Relaxed structures: Fm-3m K2SiF6(111) on C2/c Nb2O5(100)

2 cells of K2SiF6(111) on 2 of Nb2O5(100), with [10-1] along [001]; the film is strained by +0.6% and −0.8% in the plane and +0.3% along its normal. The learned potential PET-MAD placed the film on the substrate, for up to three pairs of terminations. DFT then relaxed up to 6 Å on each side of the interface, with the rest of the substrate held and the rest of the film rigid, and the same atoms of each slab alone.

The interface (48 F, 16 K, 24 Nb, 60 O and 8 Si atoms), relaxed in r2SCAN+rVV10:
156
Lattice="0 5.5447 0 -9.7361 0 0 0 0 50.4" pbc="T T F"
O -5.008 2.349 7.292
O -0.14 2.349 7.292
O -9.595 5.122 7.295
O -4.726 5.122 7.295
Nb -5.954 0.767 8.093
Nb -1.086 0.767 8.093
O -7.405 2.125 8.077
O -2.537 2.125 8.077
Nb -8.659 3.539 8.092
Nb -3.791 3.539 8.092
O -7.199 4.896 8.074
O -2.331 4.896 8.074
O -5.383 0.87 9.884
O -0.515 0.87 9.884
O -9.223 3.641 9.884
O -4.355 3.641 9.884
O -7.583 0.005 11.22
O -2.716 0.005 11.22
O -7.022 2.777 11.22
O -2.154 2.777 11.22
Nb -6.051 1.32 11.621
Nb -1.183 1.32 11.621
Nb -8.552 4.093 11.621
Nb -3.684 4.093 11.621
O -9.384 2.2 12.427
O -4.516 2.2 12.427
O -5.22 4.972 12.427
O -0.352 4.972 12.427
O -6.95 1.142 13.519
O -2.082 1.142 13.519
O -7.654 3.915 13.519
O -2.786 3.915 13.519
Nb -8.477 2.033 14.334
Nb -3.609 2.033 14.334
Nb -6.127 4.805 14.334
Nb -1.259 4.805 14.334
O -9.46 0.571 14.716
O -4.592 0.571 14.716
O -5.144 3.344 14.716
O -0.276 3.344 14.716
O -7.788 2.5 16.056
O -2.92 2.5 16.056
O -6.816 5.272 16.056
O -1.948 5.272 16.056
O -5.144 1.657 17.395
O -0.276 1.657 17.395
O -9.46 4.429 17.395
O -4.592 4.429 17.395
Nb -6.127 0.195 17.777
Nb -1.259 0.195 17.777
Nb -8.477 2.967 17.777
Nb -3.609 2.967 17.777
O -7.654 1.086 18.593
O -2.786 1.086 18.593
O -6.95 3.858 18.593
O -2.082 3.858 18.593
O -5.224 0.04 19.682
O -0.349 0.02 19.694
O -9.382 2.818 19.696
O -4.519 2.785 19.679
Nb -8.553 0.918 20.475
Nb -3.692 0.927 20.517
Nb -6.052 3.685 20.455
Nb -1.171 3.705 20.558
O -7.009 2.222 20.897
O -2.165 2.238 20.886
O -7.588 4.995 20.899
O -2.708 5.007 20.862
O -5.261 4.14 22.131
O -9.282 1.417 22.168
O -4.291 1.324 22.288
O -0.646 4.163 22.336
O -7.134 0.236 23.717
Nb -8.602 1.524 23.919
O -7.457 3.025 23.896
Nb -5.969 4.304 23.862
Nb -3.807 1.5 24.115
O -2.576 2.9 24.061
Nb -1.093 4.268 24.2
O -2.323 0.148 24.348
O -9.459 5.455 24.737
O -5.118 2.65 24.757
O -0.139 2.615 24.789
O -4.808 5.377 24.819
F -1.242 4.085 26.754
K -0.759 1.201 26.953
F -3.205 2.767 27.134
F -7.934 2.314 27.155
K -5.633 3.922 27.237
F -3.284 5.208 27.239
F -7.893 5.451 27.242
F -5.829 1.156 27.319
Si -2.432 3.991 28
Si -7.263 1.152 28.186
F -1.543 2.812 28.828
F -1.605 5.156 28.917
F -8.681 1.165 29.122
F -6.636 2.388 29.189
F -3.645 3.906 29.198
K -4.011 1.19 29.323
K -8.88 3.949 29.308
F -6.594 5.54 29.252
K -7.246 1.199 31.603
K -2.378 3.971 31.603
F -2.627 1.206 31.764
F -4.69 2.388 31.766
F -9.576 2.771 31.765
F -7.495 3.979 31.764
F -9.558 5.16 31.766
F -4.708 5.543 31.765
Si -4.008 1.195 32.749
Si -8.877 3.968 32.749
F -3.326 0.003 33.733
F -5.391 1.187 33.732
F -3.308 2.393 33.732
F -8.194 2.776 33.733
F -0.523 3.959 33.732
F -8.176 5.165 33.732
K -0.772 1.194 33.895
K -5.64 3.966 33.895
K -4.001 1.199 36.18
K -8.869 3.971 36.18
F -9.118 1.206 36.34
F -1.445 2.388 36.342
F -6.331 2.771 36.342
F -4.25 3.979 36.34
F -6.313 5.16 36.342
F -1.463 5.543 36.342
Si -0.763 1.195 37.326
Si -5.631 3.968 37.326
F -0.08 0.003 38.31
F -2.145 1.187 38.309
F -0.063 2.393 38.309
F -4.949 2.776 38.31
F -7.013 3.959 38.309
F -4.931 5.165 38.309
K -7.263 1.194 38.472
K -2.395 3.966 38.472
K -0.764 1.195 40.764
K -5.632 3.968 40.764
F -7.955 0.002 40.978
F -5.884 1.198 40.983
F -7.958 2.391 40.983
F -3.087 2.774 40.978
F -1.016 3.97 40.983
F -3.09 5.164 40.983
Si -7.267 1.196 41.975
Si -2.399 3.968 41.975
F -8.663 1.193 42.929
F -6.574 2.399 42.935
F -1.704 2.762 42.93
F -3.795 3.965 42.929
F -1.705 5.171 42.935
F -6.572 5.534 42.93
K -4.033 1.195 43.042
K -8.901 3.967 43.042

The strained slab of Fm-3m K2SiF6(111) alone (48 F, 16 K and 8 Si atoms), relaxed in r2SCAN+rVV10:
72
Lattice="0 5.5447 0 -9.7361 0 0 0 0 30.24" pbc="T T F"
K -0.751 1.214 7.141
K -5.619 3.987 7.141
F -7.95 0.009 7.241
F -5.856 1.214 7.243
F -7.948 2.421 7.241
F -3.082 2.781 7.241
F -0.988 3.986 7.243
F -3.08 5.193 7.241
Si -7.253 1.214 8.195
Si -2.385 3.986 8.195
F -6.563 0.018 9.193
F -8.637 1.214 9.191
F -6.562 2.409 9.193
F -1.695 2.791 9.193
F -3.769 3.987 9.191
F -1.694 5.182 9.193
K -4.018 1.214 9.394
K -8.886 3.986 9.394
K -7.248 1.218 11.685
K -2.38 3.99 11.685
F -4.71 0.018 11.847
F -2.629 1.225 11.845
F -4.692 2.406 11.847
F -9.578 2.79 11.847
F -7.497 3.998 11.845
F -9.56 5.179 11.847
Si -4.01 1.214 12.83
Si -8.878 3.987 12.83
F -3.327 0.022 13.814
F -5.392 1.206 13.814
F -3.31 2.412 13.814
F -8.195 2.795 13.814
F -0.524 3.978 13.814
F -8.178 5.184 13.814
K -0.774 1.213 13.977
K -5.642 3.985 13.977
K -4.002 1.218 16.262
K -8.87 3.99 16.262
F -1.464 0.018 16.424
F -9.12 1.225 16.422
F -1.446 2.406 16.424
F -6.332 2.79 16.424
F -4.252 3.998 16.422
F -6.314 5.179 16.424
Si -0.764 1.214 17.407
Si -5.633 3.987 17.407
F -0.082 0.022 18.391
F -2.147 1.206 18.391
F -0.064 2.412 18.391
F -4.95 2.795 18.391
F -7.015 3.978 18.391
F -4.932 5.184 18.391
K -7.264 1.213 18.554
K -2.396 3.985 18.554
K -0.766 1.214 20.845
K -5.634 3.986 20.845
F -7.957 0.02 21.06
F -5.885 1.217 21.065
F -7.96 2.41 21.064
F -3.089 2.793 21.06
F -1.017 3.989 21.065
F -3.092 5.183 21.064
Si -7.269 1.214 22.056
Si -2.401 3.987 22.056
F -6.573 0.008 23.011
F -8.664 1.212 23.011
F -6.575 2.418 23.016
F -1.705 2.781 23.011
F -3.796 3.984 23.011
F -1.707 5.19 23.016
K -4.035 1.214 23.123
K -8.903 3.986 23.123
